Relaxed structures: P63/mmc Hf3Al3C5(0001) on P-6m2 GaSe(0001)

4 cells of Hf3Al3C5(0001) on 3 of GaSe(0001), with [2-1-10] along [1-100]; the film is strained by −1.7% and −1.7% in the plane and +1.1% along its normal. The learned potential PET-MAD placed the film on the substrate, for up to three pairs of terminations. DFT then relaxed up to 6 Å on each side of the interface, with the rest of the substrate held and the rest of the film rigid, and the same atoms of each slab alone.

The interface (12 Al, 20 C, 24 Ga, 12 Hf and 24 Se atoms), relaxed in r2SCAN+rVV10:
92
Lattice="0 6.5122 0 -5.6397 -3.2561 0 0 0 57.6" pbc="T T F"
Se -3.761 0.003 7.04
Se -0.001 0.003 7.04
Se -1.881 3.259 7.04
Ga -1.882 -1.083 8.201
Ga -3.762 2.173 8.201
Ga -0.002 2.173 8.201
Ga -5.639 -1.085 10.642
Ga -3.759 2.171 10.642
Ga -1.879 5.427 10.642
Se -3.76 0 11.803
Se 0 0 11.803
Se -1.88 3.256 11.803
Se -3.76 -2.171 15.07
Se -1.88 1.085 15.07
Se 0 4.341 15.07
Ga -3.76 0 16.228
Ga 0 0 16.228
Ga -1.88 3.256 16.228
Ga -3.76 0 18.66
Ga 0 0 18.66
Ga -1.88 3.256 18.66
Se -3.76 -2.171 19.818
Se -1.88 1.085 19.818
Se 0 4.341 19.818
Se -3.76 0 23.085
Se 0 0 23.085
Se -1.88 3.256 23.085
Ga -1.88 -1.085 24.242
Ga -3.76 2.171 24.242
Ga 0 2.171 24.242
Ga -1.88 -1.085 26.673
Ga -3.76 2.171 26.673
Ga 0 2.171 26.673
Se -3.76 0 27.831
Se 0 0 27.831
Se -1.88 3.256 27.831
Se -3.76 -2.171 31.098
Se -1.88 1.085 31.098
Se 0 4.341 31.098
Ga -3.769 0.001 32.246
Ga -1.88 3.257 32.242
Ga -0.002 0 32.258
Ga -3.697 -0.013 34.722
Ga -5.609 3.245 34.748
Ga -1.844 3.25 34.702
Se -1.79 1.146 36.023
Se -3.691 4.261 36.014
Se -0.028 4.332 36.003
Al -3.722 0.005 38.545
Al -0.92 1.624 38.51
Al -3.724 3.287 38.51
Al -0.883 4.879 38.512
C -4.681 -1.613 39.238
C -1.838 -0.014 39.237
C -4.646 1.65 39.233
C -1.843 3.264 39.204
Hf -5.604 0.004 40.787
Hf -2.786 1.632 40.785
Hf -5.605 3.262 40.795
Hf -2.785 4.89 40.79
C -3.725 0.005 42.03
C -0.903 1.634 42.029
C -3.725 3.259 42.029
C -0.907 4.891 42.029
Hf -4.664 -1.622 43.413
Hf -1.846 0.006 43.412
Hf -4.665 1.633 43.412
Hf -1.845 3.261 43.409
C -5.606 0.003 44.751
C -2.787 1.631 44.751
C -5.606 3.259 44.751
C -2.787 4.887 44.751
Hf -3.727 0.004 46.059
Hf -0.907 1.631 46.059
Hf -3.727 3.26 46.059
Hf -0.907 4.888 46.059
C -4.668 -1.624 47.452
C -1.848 0.004 47.452
C -4.668 1.632 47.452
C -1.848 3.26 47.452
Al -5.606 0.005 48.373
Al -2.787 1.633 48.373
Al -5.606 3.261 48.373
Al -2.787 4.889 48.373
C -5.612 0.003 50.331
C -2.793 1.631 50.331
C -5.612 3.259 50.331
C -2.793 4.887 50.331
Al -4.673 -1.625 50.582
Al -1.853 0.003 50.582
Al -4.673 1.631 50.582
Al -1.853 3.259 50.582

The strained slab of P63/mmc Hf3Al3C5(0001) alone (12 Al, 20 C and 12 Hf atoms), relaxed in r2SCAN+rVV10:
44
Lattice="0 6.5122 0 -5.6397 -3.2561 0 0 0 25.6" pbc="T T F"
Al -3.74 0.004 6.749
Al -0.918 1.632 6.75
Al -3.74 3.26 6.749
Al -0.917 4.888 6.75
C -4.679 -1.624 7.457
C -1.859 0.004 7.453
C -4.678 1.632 7.458
C -1.859 3.26 7.453
Hf -5.617 0.006 9.021
Hf -2.798 1.635 9.02
Hf -5.617 3.263 9.021
Hf -2.798 4.891 9.02
C -3.737 0.006 10.264
C -0.918 1.634 10.264
C -3.737 3.262 10.264
C -0.918 4.89 10.264
Hf -4.677 -1.621 11.639
Hf -1.857 0.007 11.639
Hf -4.677 1.635 11.639
Hf -1.857 3.263 11.639
C -5.617 0.006 12.981
C -2.797 1.635 12.981
C -5.617 3.263 12.981
C -2.797 4.891 12.981
Hf -3.737 0.007 14.289
Hf -0.918 1.635 14.289
Hf -3.737 3.263 14.289
Hf -0.918 4.891 14.289
C -4.678 -1.621 15.681
C -1.858 0.008 15.681
C -4.678 1.636 15.681
C -1.858 3.264 15.681
Al -5.617 0.008 16.603
Al -2.797 1.636 16.603
Al -5.617 3.264 16.603
Al -2.797 4.892 16.603
C -5.623 0.006 18.56
C -2.804 1.634 18.56
C -5.623 3.262 18.56
C -2.804 4.89 18.56
Al -4.683 -1.622 18.812
Al -1.864 0.006 18.812
Al -4.683 1.634 18.812
Al -1.864 3.262 18.812

The interface (12 Al, 20 C, 24 Ga, 12 Hf and 24 Se atoms), relaxed in r2SCAN+rVV10:
92
Lattice="0 6.5122 0 -5.6397 -3.2561 0 0 0 57.6" pbc="T T F"
Se -3.761 -2.167 7.043
Se -1.881 1.089 7.043
Se -0.001 4.345 7.043
Ga -3.762 0.003 8.205
Ga -0.002 0.003 8.205
Ga -1.882 3.259 8.205
Ga -3.759 0 10.646
Ga -5.639 3.256 10.646
Ga -1.879 3.256 10.646
Se -3.76 -2.171 11.806
Se -1.88 1.085 11.806
Se 0 4.341 11.806
Se -3.76 0 15.073
Se 0 0 15.073
Se -1.88 3.256 15.073
Ga -1.88 -1.085 16.23
Ga -3.76 2.171 16.23
Ga 0 2.171 16.23
Ga -1.88 -1.085 18.662
Ga -3.76 2.171 18.662
Ga 0 2.171 18.662
Se -3.76 0 19.819
Se 0 0 19.819
Se -1.88 3.256 19.819
Se -3.76 -2.171 23.086
Se -1.88 1.085 23.086
Se 0 4.341 23.086
Ga -3.76 0 24.244
Ga 0 0 24.244
Ga -1.88 3.256 24.244
Ga -3.76 0 26.676
Ga 0 0 26.676
Ga -1.88 3.256 26.676
Se -3.76 -2.171 27.834
Se -1.88 1.085 27.834
Se 0 4.341 27.834
Se -3.76 0 31.101
Se 0 0 31.101
Se -1.88 3.256 31.101
Ga -3.759 2.172 32.244
Ga -1.882 -1.085 32.259
Ga -0.009 2.167 32.252
Ga -5.583 -1.063 34.728
Ga -3.721 2.182 34.702
Ga -1.856 5.435 34.746
Se -3.67 0.086 36.031
Se -5.574 3.198 35.999
Se -1.913 3.273 36.009
Al -5.602 -1.023 38.545
Al -2.8 0.592 38.509
Al -5.605 2.259 38.51
Al -2.767 3.848 38.512
C -3.719 -1.044 39.24
C -0.921 0.614 39.235
C -3.724 2.232 39.203
C -0.888 3.877 39.23
Hf -4.666 -2.653 40.791
Hf -1.846 -1.025 40.793
Hf -4.666 0.601 40.785
Hf -1.846 2.229 40.785
C -5.606 -1.026 42.029
C -2.784 0.603 42.028
C -5.606 2.228 42.028
C -2.788 3.86 42.028
Hf -3.727 -1.024 43.411
Hf -0.906 0.603 43.412
Hf -3.726 2.231 43.408
Hf -0.906 3.858 43.411
C -4.668 -2.656 44.751
C -1.848 -1.028 44.751
C -4.668 0.6 44.751
C -1.848 2.228 44.751
Hf -5.608 -1.027 46.058
Hf -2.788 0.601 46.058
Hf -5.608 2.229 46.058
Hf -2.788 3.857 46.058
C -3.729 -1.027 47.451
C -0.909 0.601 47.451
C -3.729 2.229 47.451
C -0.909 3.857 47.451
Al -4.668 -2.654 48.372
Al -1.848 -1.026 48.372
Al -4.668 0.602 48.372
Al -1.848 2.23 48.372
C -4.674 -2.656 50.33
C -1.854 -1.028 50.33
C -4.674 0.6 50.33
C -1.854 2.228 50.33
Al -3.734 -1.028 50.581
Al -0.914 0.6 50.581
Al -3.734 2.228 50.581
Al -0.914 3.856 50.581

The interface (12 Al, 20 C, 24 Ga, 12 Hf and 24 Se atoms), relaxed in r2SCAN+rVV10:
92
Lattice="0 6.5122 0 -5.6397 -3.2561 0 0 0 57.6" pbc="T T F"
Se -3.761 0.003 6.756
Se -0.001 0.003 6.756
Se -1.881 3.259 6.756
Ga -1.882 -1.083 7.918
Ga -3.762 2.173 7.918
Ga -0.002 2.173 7.918
Ga -5.639 -1.085 10.358
Ga -3.759 2.171 10.358
Ga -1.879 5.427 10.358
Se -3.76 0 11.519
Se 0 0 11.519
Se -1.88 3.256 11.519
Se -3.76 -2.171 14.786
Se -1.88 1.085 14.786
Se 0 4.341 14.786
Ga -3.76 0 15.944
Ga 0 0 15.944
Ga -1.88 3.256 15.944
Ga -3.76 0 18.376
Ga 0 0 18.376
Ga -1.88 3.256 18.376
Se -3.76 -2.171 19.534
Se -1.88 1.085 19.534
Se 0 4.341 19.534
Se -3.76 0 22.801
Se 0 0 22.801
Se -1.88 3.256 22.801
Ga -1.88 -1.085 23.959
Ga -3.76 2.171 23.959
Ga 0 2.171 23.959
Ga -1.88 -1.085 26.39
Ga -3.76 2.171 26.39
Ga 0 2.171 26.39
Se -3.76 0 27.547
Se 0 0 27.547
Se -1.88 3.256 27.547
Se -3.76 -2.171 30.814
Se -1.88 1.085 30.814
Se 0 4.341 30.814
Ga -3.759 -0.001 31.968
Ga -0.001 0.002 31.966
Ga -1.879 3.255 31.973
Ga -3.753 -0.002 34.397
Ga -5.637 3.255 34.392
Ga -1.883 3.255 34.408
Se -3.765 -2.173 35.56
Se -5.63 1.092 35.551
Se -1.879 1.077 35.565
Al -5.168 -1.043 38.834
Al -2.345 0.593 38.79
Al -5.175 2.205 38.817
Al -2.357 3.845 38.828
C -3.285 -1.028 39.066
C -0.465 0.584 39.061
C -3.293 2.216 39.058
C -0.476 3.838 39.078
Al -3.284 -1.031 41.028
Al -0.469 0.586 41.025
Al -3.289 2.214 41.023
Al -0.471 3.843 41.034
C -5.167 -1.04 41.934
C -2.346 0.591 41.936
C -5.168 2.216 41.935
C -2.351 3.845 41.934
Hf -4.229 0.587 43.337
Hf -1.41 2.214 43.336
Hf -4.229 3.843 43.334
Hf -1.409 5.471 43.337
C -3.289 -1.042 44.64
C -0.469 0.587 44.64
C -3.289 2.215 44.64
C -0.469 3.843 44.64
Hf -5.169 -1.041 46.011
Hf -2.349 0.587 46.011
Hf -5.169 2.215 46.011
Hf -2.349 3.843 46.011
C -4.231 0.585 47.382
C -1.411 2.213 47.382
C -4.231 3.841 47.382
C -1.411 5.469 47.382
Hf -3.29 -1.041 48.611
Hf -0.47 0.587 48.611
Hf -3.29 2.215 48.611
Hf -0.47 3.843 48.611
C -5.168 -1.042 50.241
C -2.348 0.587 50.241
C -5.168 2.214 50.241
C -2.348 3.843 50.241
Al -4.228 0.587 50.849
Al -1.408 2.215 50.849
Al -4.228 3.843 50.849
Al -1.408 5.471 50.849

The strained slab of P63/mmc Hf3Al3C5(0001) alone (12 Al, 20 C and 12 Hf atoms), relaxed in r2SCAN+rVV10:
44
Lattice="0 6.5122 0 -5.6397 -3.2561 0 0 0 25.6" pbc="T T F"
Al -5.171 -1.044 6.793
Al -2.351 0.585 6.793
Al -5.171 2.212 6.793
Al -2.351 3.84 6.793
C -3.29 -1.041 7.034
C -0.47 0.587 7.034
C -3.29 2.215 7.034
C -0.47 3.843 7.034
Al -3.286 -1.04 8.996
Al -0.466 0.588 8.996
Al -3.286 2.216 8.996
Al -0.466 3.845 8.996
C -5.165 -1.039 9.903
C -2.346 0.589 9.903
C -5.165 2.217 9.903
C -2.346 3.845 9.903
Hf -4.226 0.587 11.305
Hf -1.406 2.215 11.306
Hf -4.226 3.843 11.306
Hf -1.406 5.471 11.306
C -3.286 -1.041 12.61
C -0.467 0.587 12.61
C -3.286 2.215 12.61
C -0.467 3.843 12.61
Hf -5.166 -1.041 13.98
Hf -2.346 0.587 13.98
Hf -5.166 2.215 13.98
Hf -2.346 3.843 13.98
C -4.228 0.585 15.351
C -1.408 2.213 15.351
C -4.228 3.842 15.351
C -1.408 5.47 15.351
Hf -3.287 -1.041 16.58
Hf -0.467 0.587 16.58
Hf -3.287 2.215 16.58
Hf -0.467 3.843 16.58
C -5.165 -1.042 18.211
C -2.345 0.587 18.211
C -5.165 2.215 18.211
C -2.345 3.843 18.211
Al -4.225 0.587 18.819
Al -1.405 2.215 18.819
Al -4.225 3.843 18.819
Al -1.405 5.471 18.819
